Relaxed crystal structures

Ba3ZnO4 (R-3c), relaxed in HSE06:
{"group": "R-3c", "cell": {"a": 7.897, "c": 16.537}, "sites": [["Ba", "18e", 0.4118, 0, 0.25], ["Zn", "6a", 0, 0, 0.25], ["O", "6b", 0, 0, 0], ["O", "18e", 0.762, 0, 0.25]]}

Ba3ZnO4 (Pnma), relaxed in HSE06:
{"group": "Pnma", "cell": {"a": 7.811, "b": 9.27, "c": 7.924}, "sites": [["Ba", "8d", 0.9765, 0.0404, 0.7658], ["Ba", "4c", 0.1995, 0.25, 0.4309], ["Zn", "4c", 0.2249, 0.25, -0.0025], ["O", "8d", 0.3029, 0.0465, 0.0252], ["O", "4c", 1.0046, 0.25, 0.1251], ["O", "4c", 0.2034, 0.25, 0.7436]]}
